Relaxed surfaces of YMoB4 (Pbam)

Miller indices refer to the conventional cell with roughly a = 6.0 Å, b = 11.6 Å, c = 3.6 Å. A slab's termination, or an adsorbate's site, needn't be the most stable one. Unless it was free, the lattice is the bulk crystal's, which may come from another functional.

A (211) slab (128 B, 32 Mo and 32 Y atoms), relaxed in r2SCAN+rVV10 with the first 72 atoms held:
192
Lattice="9.4066 0 0 2.7792 11.8521 0 0 0 32.3486" pbc="T T F"
Y 6.262 2.526 13.01
B 7.985 6.499 13.03
Y 9.986 8.456 12.99
B 4.29 0.647 13.101
Mo 5.278 9.217 13.135
Mo 1.564 3.284 13.167
B 3.868 3.879 13.227
B 7.6 9.63 13.181
B 8.648 3.684 13.282
B 3.282 7.96 13.321
B 2.973 9.789 13.307
B 8.993 1.939 13.358
B 5.484 0.283 14.492
B 9.524 4.559 14.53
B 9.179 6.304 14.454
B 8.572 10.306 14.506
B 4.897 4.364 14.585
Mo 7.202 4.958 14.645
B 3.945 10.465 14.631
B 4.476 7.596 14.711
Mo 6.267 10.878 14.678
B 0.78 1.743 14.782
Y 2.504 5.716 14.803
Y 10.965 11.638 14.823
Y 3.483 2.075 15.278
B 5.206 6.048 15.298
Y 7.207 8.005 15.258
B 1.511 0.196 15.369
Mo 8.191 2.833 15.435
Mo 2.498 8.766 15.403
B 4.821 9.179 15.449
B 1.089 3.428 15.496
B 6.214 1.488 15.626
B 5.869 3.233 15.55
B 9.91 7.509 15.589
B 9.601 9.338 15.575
B 6.4 5.853 16.722
B 6.745 4.108 16.798
B 5.792 9.854 16.774
B 5.484 11.683 16.76
B 2.118 3.913 16.853
Mo 4.423 4.507 16.913
B 10.572 10.014 16.899
Mo 3.488 10.427 16.946
B 1.696 7.145 16.979
B 7.408 1.292 17.05
Y 9.131 5.265 17.071
Y 8.186 11.187 17.091
Y 0.704 1.624 17.546
Y 4.428 7.554 17.526
B 2.427 5.597 17.566
B 10.918 11.597 17.638
Mo 5.412 2.382 17.703
Mo 9.126 8.314 17.671
B 11.449 8.727 17.717
B 3.09 2.781 17.818
B 7.717 2.976 17.764
B 6.822 8.887 17.843
B 3.435 1.036 17.894
B 7.13 7.058 17.857
B 3.621 5.402 18.99
B 3.013 9.403 19.042
B 2.705 11.232 19.028
B 8.746 3.461 19.121
B 3.966 3.656 19.066
Mo 1.643 4.056 19.181
B 8.324 6.693 19.247
B 7.793 9.563 19.167
Mo 10.116 9.976 19.214
B 4.629 0.841 19.318
Y 6.352 4.814 19.339
Y 5.407 10.736 19.359
B 12.154 11.811 7.829
B 3.824 5.807 7.896
B 8.222 5.887 7.864
Mo 6.059 6.334 7.866
B 7.941 7.548 7.885
B 7.23 11.711 7.941
Y 7.007 1.167 7.993
B 4.22 1.515 7.989
Y 10.775 7.013 7.989
Mo 2.253 0.37 8.064
B 9.009 3.119 8.218
B 3.198 8.869 8.173
Y 2.377 3.422 8.441
B 9.749 1.604 8.49
B 4.048 7.439 8.514
Y 6.116 9.371 8.457
B 3.639 10.487 8.465
Mo 10.797 10.095 8.553
Mo 7.038 4.175 8.666
B 4.762 4.589 8.68
B 9.288 4.748 8.669
B 8.826 8.817 8.724
B 8.471 10.697 8.697
B 5.095 2.815 8.78
B 5.328 7.215 9.923
B 1.669 1.218 9.991
B 10.428 5.275 10.026
B 5.659 5.489 9.985
B 4.704 11.175 9.984
Mo 3.323 5.871 10.109
B 9.505 11.382 10.054
Mo 11.888 11.815 10.081
B 10.023 8.49 10.157
B 6.316 2.612 10.263
Y 8.063 6.604 10.346
Y 4.326 0.705 10.406
B 10.743 6.954 10.747
B 7.065 1.092 10.817
Y 9.024 2.969 10.794
Y 3.37 8.916 10.766
Mo 8.07 9.665 10.838
Mo 4.351 3.744 10.861
B 6.653 4.344 10.941
B 10.399 10.089 10.858
B 2.015 4.136 10.992
B 5.746 10.222 11.04
B 2.369 2.406 11.107
B 6.067 8.413 11.05
B 8.273 0.731 12.203
B 2.554 6.758 12.182
B 11.356 10.764 12.213
B 7.674 4.815 12.327
B 2.898 5 12.257
Mo 9.99 5.416 12.378
B 7.258 8.052 12.443
B 6.719 10.908 12.37
Mo 9.06 11.325 12.395
B 3.563 2.211 12.522
Y 5.286 6.166 12.531
Y 1.556 0.245 12.574
Y 7.328 1.174 19.818
B 9.051 5.13 19.826
Y 11.058 7.095 19.774
B 8.135 11.141 19.906
Mo 2.624 1.925 19.971
B 4.94 2.525 20.022
Mo 6.333 7.868 19.954
B 8.674 8.285 19.979
B 9.716 2.34 20.091
B 4.341 6.609 20.145
B 4.037 8.429 20.136
B 0.653 0.582 20.166
B 10.245 4.935 21.241
B 9.647 8.971 21.309
B 9.326 10.779 21.298
B 5.962 2.997 21.408
B 1.193 3.205 21.356
Mo 8.263 3.596 21.487
B 5.549 6.248 21.532
B 4.994 9.103 21.49
Mo 7.324 9.528 21.51
B 1.871 0.386 21.602
Y 3.59 4.371 21.554
Y 2.617 10.277 21.583
Y 8.288 6.635 21.942
Y 4.551 0.737 22.002
B 6.298 4.728 22.086
Mo 9.291 1.469 22.24
B 5.37 10.703 22.192
B 2.186 2.065 22.323
Mo 3.505 7.377 22.267
B 5.888 7.81 22.295
B 7.286 0.125 22.426
B 6.955 1.851 22.363
B 1.538 6.123 22.358
B 10.689 8.018 22.365
B 7.519 4.525 23.568
B 6.567 10.375 23.625
B 3.326 2.593 23.679
B 7.852 2.751 23.668
Mo 5.576 3.165 23.683
B 6.922 8.495 23.652
Mo 4.597 9.098 23.795
B 11.346 11.753 23.835
Y 10.237 3.919 23.908
B 2.865 5.736 23.858
B 2.348 8.705 23.884
Y 9.278 9.821 23.892
B 3.605 4.221 24.13
B 2.789 10.323 24.176
Mo 10.361 6.97 24.285
Y 1.839 0.327 24.359
B 8.394 5.826 24.359
Y 5.607 6.173 24.355
B 8.164 7.481 24.408
Mo 6.555 1.006 24.483
B 4.392 1.454 24.484
B 8.79 1.533 24.453
B 3.24 7.381 24.52
B 7.452 11.645 24.463

A (041) slab (128 B, 32 Mo and 32 Y atoms), relaxed in r2SCAN+rVV10 with the first 72 atoms held:
192
Lattice="6.0166 0 0 0 18.5544 0 0 0 32.3163" pbc="T T F"
B 5.212 3.288 13.049
Y 0.765 5.554 12.984
B 3.813 12.565 13.049
Y 2.243 14.832 12.984
Mo 2.235 1.042 13.141
Mo 0.774 10.319 13.141
B 2.323 3.401 13.19
B 0.685 12.678 13.19
B 5.872 8.107 13.274
B 1.721 8.161 13.341
B 1.287 17.438 13.341
B 3.153 17.384 13.274
B 4.729 4.41 14.445
B 4.296 13.687 14.445
B 2.863 4.464 14.512
B 0.145 13.741 14.512
Mo 3.782 2.252 14.645
B 5.331 9.17 14.596
Mo 5.243 11.529 14.645
B 3.694 18.447 14.596
B 0.804 0.006 14.737
B 2.204 9.283 14.737
Y 3.774 7.016 14.803
Y 5.251 16.294 14.803
Y 0.765 2.736 15.249
Y 2.243 12.014 15.249
B 5.212 0.47 15.314
B 3.813 9.747 15.314
Mo 0.774 7.501 15.406
Mo 2.235 16.779 15.406
B 2.323 0.583 15.455
B 5.872 5.289 15.539
B 0.685 9.86 15.455
B 3.153 14.566 15.539
B 1.721 5.343 15.606
B 1.287 14.62 15.606
B 4.729 1.592 16.71
B 4.296 10.869 16.71
B 2.863 1.646 16.777
B 0.145 10.923 16.777
B 5.331 6.352 16.861
Mo 5.243 8.711 16.911
B 3.694 15.629 16.861
Mo 3.782 17.988 16.911
B 2.204 6.465 17.002
B 0.804 15.742 17.002
Y 3.774 4.198 17.068
Y 5.251 13.476 17.068
Y 2.243 9.196 17.514
Y 0.765 18.473 17.514
B 3.813 6.929 17.579
B 5.212 16.206 17.579
Mo 0.774 4.683 17.671
B 0.685 7.042 17.72
Mo 2.235 13.961 17.671
B 2.323 16.319 17.72
B 5.872 2.471 17.804
B 3.153 11.748 17.804
B 1.721 2.525 17.871
B 1.287 11.802 17.871
B 0.145 8.105 19.042
B 4.296 8.051 18.975
B 4.729 17.328 18.975
B 2.863 17.382 19.042
B 5.331 3.534 19.126
B 3.694 12.811 19.126
Mo 5.243 5.893 19.176
Mo 3.782 15.17 19.176
Y 3.774 1.381 19.333
B 2.204 3.647 19.267
Y 5.251 10.658 19.333
B 0.804 12.924 19.267
B 3.649 8.217 7.803
B 5.376 17.494 7.803
B 4.391 3.365 7.938
B 4.634 12.642 7.938
Mo 5.25 1.235 8.035
B 0.055 3.363 7.953
Y 5.253 6.043 7.956
Mo 3.775 10.512 8.035
B 2.954 12.641 7.953
Y 3.772 15.32 7.956
B 0.75 8.201 8.175
B 2.258 17.478 8.175
Y 2.241 1.877 8.443
B 5.237 8.824 8.419
Y 0.768 11.155 8.443
B 3.788 18.101 8.419
B 2.258 8.909 8.54
B 0.751 18.186 8.54
Mo 2.226 6.599 8.564
Mo 0.783 15.877 8.564
B 1.266 4.435 8.731
B 3.175 4.401 8.686
B 1.742 13.712 8.731
B 5.85 13.678 8.686
B 4.292 0.788 9.947
B 4.733 10.066 9.947
B 0.207 0.775 10.001
B 3.708 5.528 10.04
B 2.801 10.053 10.001
B 5.317 14.805 10.04
Mo 3.784 7.941 10.052
Mo 5.24 17.218 10.052
B 0.796 5.612 10.187
B 2.213 14.889 10.187
Y 5.272 3.345 10.377
Y 3.753 12.622 10.377
Mo 2.239 3.86 10.845
B 5.211 6.101 10.759
Y 0.776 8.369 10.765
Mo 0.77 13.137 10.845
B 3.814 15.378 10.759
Y 2.232 17.646 10.765
B 2.322 6.225 10.873
B 0.686 15.502 10.873
B 3.157 1.647 11.022
B 5.868 10.924 11.022
B 1.314 1.679 11.076
B 1.695 10.956 11.076
B 4.732 7.236 12.151
B 2.863 7.279 12.222
B 4.293 16.513 12.151
B 0.145 16.556 12.222
B 3.69 2.711 12.342
B 5.335 11.989 12.342
Mo 3.776 5.081 12.367
Mo 5.249 14.358 12.367
B 0.814 2.817 12.474
B 2.194 12.094 12.474
Y 5.249 0.547 12.551
Y 3.776 9.825 12.551
B 3.822 4.118 19.842
Y 2.24 6.388 19.765
B 5.203 13.396 19.842
Y 0.768 15.665 19.765
Mo 0.768 1.854 19.95
Mo 2.24 11.132 19.95
B 0.682 4.224 19.974
B 2.326 13.501 19.974
B 3.153 8.933 20.095
B 5.872 18.211 20.095
B 1.285 8.976 20.165
B 1.723 18.253 20.165
B 4.322 5.256 21.24
B 4.703 14.533 21.24
B 0.148 5.288 21.294
B 2.86 14.565 21.294
B 5.33 0.71 21.443
B 3.694 9.987 21.443
Mo 5.247 3.075 21.471
Mo 3.778 12.352 21.471
B 2.203 0.834 21.557
Y 5.24 7.843 21.551
B 0.806 10.111 21.557
Y 3.784 17.121 21.551
Y 2.264 3.59 21.94
Y 0.745 12.867 21.94
B 3.804 1.323 22.129
B 5.221 10.6 22.129
B 0.699 1.407 22.277
B 3.216 6.16 22.316
Mo 2.232 8.271 22.264
B 2.309 10.685 22.277
B 5.809 15.437 22.316
Mo 0.776 17.548 22.264
B 1.283 6.146 22.37
B 1.725 15.424 22.37
B 0.166 2.534 23.63
B 4.275 2.5 23.585
B 2.842 11.811 23.63
B 4.75 11.777 23.585
Mo 5.234 0.335 23.752
B 3.759 7.303 23.777
Mo 3.791 9.613 23.752
B 5.266 16.58 23.777
Y 5.249 5.058 23.873
B 0.779 7.389 23.898
Y 3.776 14.335 23.873
B 2.229 16.666 23.898
B 5.266 8.011 24.142
B 3.759 17.289 24.142
Mo 2.242 5.7 24.282
Mo 0.767 14.977 24.282
Y 2.245 0.892 24.361
B 1.383 3.57 24.378
B 3.063 3.572 24.363
Y 0.763 10.169 24.361
B 1.626 12.848 24.378
B 5.962 12.849 24.363
B 2.367 7.995 24.513
B 0.641 17.273 24.513
